Relaxed structures: I41md TaP(001) on P63/mmc Ru(0001)

3 cells of TaP(001) on 5 of Ru(0001), with [1-10] along [1-100]; the film is strained by −0.4% and −4.1% in the plane and +2.4% along its normal. The learned potential PET-MAD placed the film on the substrate, for up to three pairs of terminations. DFT then relaxed up to 6 Å on each side of the interface, with the rest of the substrate held and the rest of the film rigid, and the same atoms of each slab alone.

The interface (15 P, 30 Ru and 15 Ta atoms), relaxed in r2SCAN+rVV10:
60
Lattice="0 4.6751 0 -6.7479 -2.3375 0 0 0 38.4" pbc="T T F"
Ru -6.747 -0.78 6.519
Ru -4.048 -0.78 6.519
Ru -5.397 1.557 6.519
Ru -2.698 1.557 6.519
Ru -1.349 3.895 6.519
Ru -5.398 -1.558 8.572
Ru -4.049 0.779 8.572
Ru -1.349 0.779 8.572
Ru -2.699 3.117 8.572
Ru 0 3.117 8.572
Ru -4.049 -0.78 10.723
Ru -5.399 1.557 10.723
Ru -2.7 1.557 10.723
Ru -0.001 1.557 10.723
Ru -1.35 3.895 10.723
Ru -5.411 -1.561 12.87
Ru -4.056 0.776 12.872
Ru -1.34 0.774 12.873
Ru -2.689 3.113 12.876
Ru -0.002 3.112 12.881
Ru -4.048 -0.798 14.954
Ru -5.401 1.543 14.979
Ru -2.695 1.541 14.959
Ru 0.001 1.568 15.005
Ru -1.343 3.882 14.99
Ru -5.383 -1.571 17.073
Ru -4.002 0.749 17.059
Ru -6.741 0.768 17.141
Ru -1.364 0.775 17.09
Ru -2.767 3.075 17.08
Ta -6.732 -0.552 19.371
Ta -2.232 -0.462 19.358
Ta -4.5 1.876 19.362
P -4.48 -0.469 20.379
P -6.741 1.801 20.383
P -2.243 1.869 20.37
Ta -5.618 0.669 22.306
Ta -1.117 0.674 22.3
Ta -3.362 3.022 22.302
P -5.615 -1.666 23.295
P -3.364 0.681 23.297
P -1.117 3.011 23.298
Ta -4.49 -0.494 25.21
Ta -6.739 1.844 25.21
Ta -2.24 1.844 25.21
P -6.739 -0.494 26.201
P -2.24 -0.494 26.201
P -4.489 1.844 26.201
Ta -5.614 -1.663 28.092
Ta -3.365 0.674 28.092
Ta -1.116 3.012 28.092
P -5.614 0.674 29.095
P -1.115 0.674 29.095
P -3.364 3.012 29.095
Ta -6.738 -0.494 31.033
Ta -2.24 -0.493 31.033
Ta -4.489 1.844 31.033
P -4.492 -0.493 32.009
P -6.741 1.844 32.009
P -2.242 1.844 32.009

The strained slab of I41md TaP(001) alone (15 P and 15 Ta atoms), relaxed in r2SCAN+rVV10:
30
Lattice="0 4.6751 0 -6.7479 -2.3375 0 0 0 25.6" pbc="T T F"
Ta -6.73 -0.522 6.494
Ta -2.232 -0.522 6.494
Ta -4.481 1.816 6.494
P -4.481 -0.522 7.383
P -6.73 1.815 7.383
P -2.232 1.816 7.383
Ta -5.606 0.647 9.294
Ta -1.107 0.647 9.294
Ta -3.356 2.984 9.294
P -5.606 -1.691 10.296
P -3.356 0.647 10.296
P -1.107 2.984 10.296
Ta -4.481 -0.522 12.197
Ta -6.73 1.815 12.197
Ta -2.232 1.815 12.197
P -6.73 -0.522 13.187
P -2.231 -0.522 13.187
P -4.481 1.816 13.187
Ta -5.606 -1.692 15.079
Ta -3.356 0.646 15.079
Ta -1.107 2.983 15.079
P -5.605 0.646 16.081
P -1.106 0.646 16.081
P -3.356 2.983 16.081
Ta -6.73 -0.522 18.02
Ta -2.231 -0.522 18.02
Ta -4.48 1.816 18.02
P -4.483 -0.522 18.996
P -6.732 1.816 18.996
P -2.234 1.816 18.996
